Relaxed crystal structures

Sc2TaS5 (P63/mmc), relaxed in r2SCAN+rVV10:
{"group": "P6_3/mmc", "cell": {"a": 3.573, "c": 30.095}, "sites": [["Sc", "4f", "1/3", "2/3", 0.6919], ["Ta", "2a", 0, 0, 0], ["S", "2c", "1/3", "2/3", 0.25], ["S", "4e", 0, 0, 0.1489], ["S", "4f", "1/3", "2/3", 0.0474]]}

Sc2TaS5 (P-1), relaxed in r2SCAN+rVV10:
{"group": "P-1", "cell": {"a": 6.135, "b": 9.467, "c": 6.373, "alpha": 82.93, "beta": 109.95, "gamma": 109.47}, "sites": [["Sc", "1a", 0, 0, 0], ["Sc", "1f", 0.5, 0, 0.5], ["Sc", "2i", 0.6088, 0.2033, -0.0043], ["Ta", "2i", 0.2255, 0.4156, -0.007], ["S", "2i", 0.749, 0.0003, 0.2511], ["S", "2i", 0.3507, 0.2066, 0.242], ["S", "2i", 0.1416, 0.7955, 0.2494], ["S", "2i", 0.9605, 0.4093, 0.2339], ["S", "2i", 0.5555, 0.5938, 0.2532]]}

Sc2TaS5 (P-3), relaxed in r2SCAN+rVV10:
{"group": "P-3", "cell": {"a": 6.552, "c": 35.406}, "sites": [["Sc", "2d", "1/3", "2/3", 0.0069], ["Sc", "2c", 0, 0, 0.0744], ["Sc", "2d", "2/3", "1/3", 0.0883], ["Sc", "2d", "1/3", "2/3", 0.1556], ["Sc", "2c", 0, 0, 0.1698], ["Sc", "2d", "2/3", "1/3", 0.2403], ["Sc", "2d", "1/3", "2/3", 0.2497], ["Sc", "2c", 0, 0, 0.3101], ["Ta", "2c", 0, 0, 0.415], ["Ta", "6g", 0.5078, 0.0134, 0.4139], ["S", "6g", 0.6665, 0.6404, 0.0405], ["S", "6g", 0.6929, -0.0003, 0.1213], ["S", "6g", 0.6401, 0.6608, 0.2017], ["S", "6g", 0.6663, 0.0163, 0.2826], ["S", "6g", 0.1638, 0.3329, 0.3701], ["S", "2d", "2/3", "1/3", 0.368], ["S", "6g", 0.168, 0.3372, 0.4577], ["S", "2d", "2/3", "1/3", 0.4596]]}

Sc2TaS5 (P-1), relaxed in r2SCAN+rVV10:
{"group": "P-1", "cell": {"a": 6.499, "b": 6.568, "c": 36.315, "alpha": 88, "beta": 88.98, "gamma": 119.7}, "sites": [["Sc", "2i", 0.3399, 0.6798, 0], ["Sc", "2i", -0.0238, 0.6553, 0.0809], ["Sc", "2i", 0.2948, 0.2927, 0.0809], ["Sc", "2i", 0.6105, 0.6215, 0.1618], ["Sc", "2i", -0.0631, 0.2745, 0.1618], ["Sc", "2i", -0.0839, -0.0796, 0.2485], ["Sc", "2i", 0.2482, 0.5829, 0.2487], ["Sc", "2i", 0.5855, 0.2577, 0.2487], ["Ta", "2i", 0.0209, 0.0287, 0.4152], ["Ta", "2i", 0.5233, 0.0296, 0.4152], ["Ta", "2i", 1.021, 0.5282, 0.4152], ["Ta", "2i", 0.5232, 0.5295, 0.4151], ["S", "2i", 0.3184, -0.013, 0.0404], ["S", "2i", 0.6331, 0.6169, 0.0405], ["S", "2i", 0.003, 0.3571, 0.0405], ["S", "2i", -0.049, -0.0388, 0.1207], ["S", "2i", 0.2731, 0.594, 0.1213], ["S", "2i", 0.6399, 0.3279, 0.1213], ["S", "2i", 0.6097, -0.0649, 0.2019], ["S", "2i", -0.0858, 0.5835, 0.2025], ["S", "2i", 0.2656, 0.2865, 0.2025], ["S", "2i", 0.2444, -0.0898, 0.2798], ["S", "2i", 0.577, 0.5781, 0.2818], ["S", "2i", -0.0916, 0.2409, 0.2818], ["S", "2i", 0.2018, 0.3762, 0.3718], ["S", "2i", 0.7008, 0.876, 0.3714], ["S", "2i", 0.2012, 0.8759, 0.3722], ["S", "2i", 0.701, 0.376, 0.3715], ["S", "2i", 0.1793, 0.3486, 0.4583], ["S", "2i", 0.6783, 0.8481, 0.4587], ["S", "2i", 0.179, 0.8484, 0.4584], ["S", "2i", 0.6784, 0.3484, 0.4587]]}

Sc2TaS5 (C2/m), relaxed in r2SCAN+rVV10:
{"group": "C2/m", "cell": {"a": 12.4, "b": 3.537, "c": 8.917, "beta": 122.16}, "sites": [["Sc", "4i", 0.4082, 0, 0.6049], ["Ta", "2a", 0, 0, 0], ["S", "2c", 0, 0, 0.5], ["S", "4i", 0.1928, 0, 0.2992], ["S", "4i", 0.4006, 0, 0.0817]]}

Sc2TaS5 (P-1), relaxed in r2SCAN+rVV10:
{"group": "P-1", "cell": {"a": 6.136, "b": 9.447, "c": 6.155, "alpha": 88.92, "beta": 90.56, "gamma": 109.8}, "sites": [["Sc", "1a", 0, 0, 0], ["Sc", "1b", 0, 0, 0.5], ["Sc", "2i", 0.6134, 0.2024, -0.0065], ["Ta", "2i", 0.2343, 0.4161, -0.0108], ["S", "2i", 0.6672, 0.0006, 0.246], ["S", "2i", 0.2668, 0.2069, 0.2377], ["S", "2i", 0.0508, 0.7952, 0.247], ["S", "2i", 0.8792, 0.4076, 0.2246], ["S", "2i", 0.4657, 0.5958, 0.2493]]}

Sc2TaS5 (P-1), relaxed in r2SCAN+rVV10:
{"group": "P-1", "cell": {"a": 6.531, "b": 6.534, "c": 35.903, "alpha": 88.34, "beta": 88.15, "gamma": 119.92}, "sites": [["Sc", "2i", 0.3343, 0.6687, 0], ["Sc", "2i", -0.0342, 0.6348, 0.0859], ["Sc", "2i", 0.3027, 0.3084, 0.0859], ["Sc", "2i", 0.6407, -0.0282, 0.0855], ["Sc", "2i", 0.2748, -0.0572, 0.1732], ["Sc", "2i", -0.0878, -0.0822, 0.2499], ["Sc", "2i", 0.2479, 0.5811, 0.25], ["Sc", "2i", 0.5847, 0.2537, 0.2499], ["Ta", "2i", 0.0296, 0.0281, 0.4136], ["Ta", "2i", 0.5285, 0.0279, 0.4135], ["Ta", "2i", 0.0302, 0.5294, 0.4135], ["Ta", "2i", 0.5297, 0.5281, 0.4137], ["S", "2i", 0.3295, -0.0134, 0.0411], ["S", "2i", 0.6434, 0.6431, 0.0414], ["S", "2i", -0.0132, 0.3296, 0.0414], ["S", "2i", -0.0341, -0.0397, 0.1209], ["S", "2i", 0.2921, 0.6351, 0.1212], ["S", "2i", 0.6171, 0.2851, 0.1212], ["S", "2i", 0.5865, -0.068, 0.2061], ["S", "2i", -0.0597, 0.609, 0.206], ["S", "2i", 0.2629, 0.255, 0.206], ["S", "2i", 0.2362, -0.0939, 0.2853], ["S", "2i", 0.57, 0.5729, 0.2843], ["S", "2i", -0.0967, 0.2395, 0.2845], ["S", "2i", 0.2112, 0.3761, 0.3698], ["S", "2i", 0.7109, 0.8761, 0.3698], ["S", "2i", 0.2109, 0.8762, 0.3701], ["S", "2i", 0.7106, 0.3772, 0.3696], ["S", "2i", 0.1804, 0.347, 0.4577], ["S", "2i", 0.6811, 0.8478, 0.4577], ["S", "2i", 0.1806, 0.8474, 0.4581], ["S", "2i", 0.6806, 0.3476, 0.4578]]}

TaS2 (P-3m1), no spin, relaxed in r2SCAN+rVV10:
{"group": "P-3m1", "cell": {"a": 3.365, "c": 5.953}, "sites": [["Ta", "1a", 0, 0, 0], ["S", "2d", "1/3", "2/3", 0.2553]]}

Sc2TaS5 (P2/c), relaxed in r2SCAN+rVV10:
{"group": "P2/c", "cell": {"a": 6.395, "b": 35.441, "c": 6.151, "beta": 108.84}, "sites": [["Sc", "2e", 0, 0.0768, 0.25], ["Sc", "2e", 0, 0.1816, 0.25], ["Sc", "2e", 0, 0.2858, 0.25], ["Sc", "2e", 0, 0.7663, 0.25], ["Sc", "2f", 0.5, 0.0261, 0.25], ["Sc", "2f", 0.5, 0.1312, 0.25], ["Sc", "2f", 0.5, 0.2367, 0.25], ["Sc", "2f", 0.5, 0.9207, 0.25], ["Ta", "2e", 0, 0.3864, 0.25], ["Ta", "2e", 0, 0.4816, 0.25], ["Ta", "2e", 0, 0.5697, 0.25], ["Ta", "2e", 0, 0.658, 0.25], ["S", "4g", 0.2336, 0.3368, 0.5054], ["S", "4g", 0.2391, 0.2863, 0.9894], ["S", "4g", 0.2433, 0.2338, 0.495], ["S", "4g", 0.2443, 0.4311, 0.5045], ["S", "4g", 0.2449, 0.1288, 0.4935], ["S", "4g", 0.2522, 0.3834, 0.013], ["S", "4g", 0.2522, 0.4762, 0.0148], ["S", "4g", 0.256, 0.1844, 0.0076], ["S", "4g", 0.2585, 0.0785, 0.0063], ["S", "4g", 0.2588, 0.0273, 0.505]]}
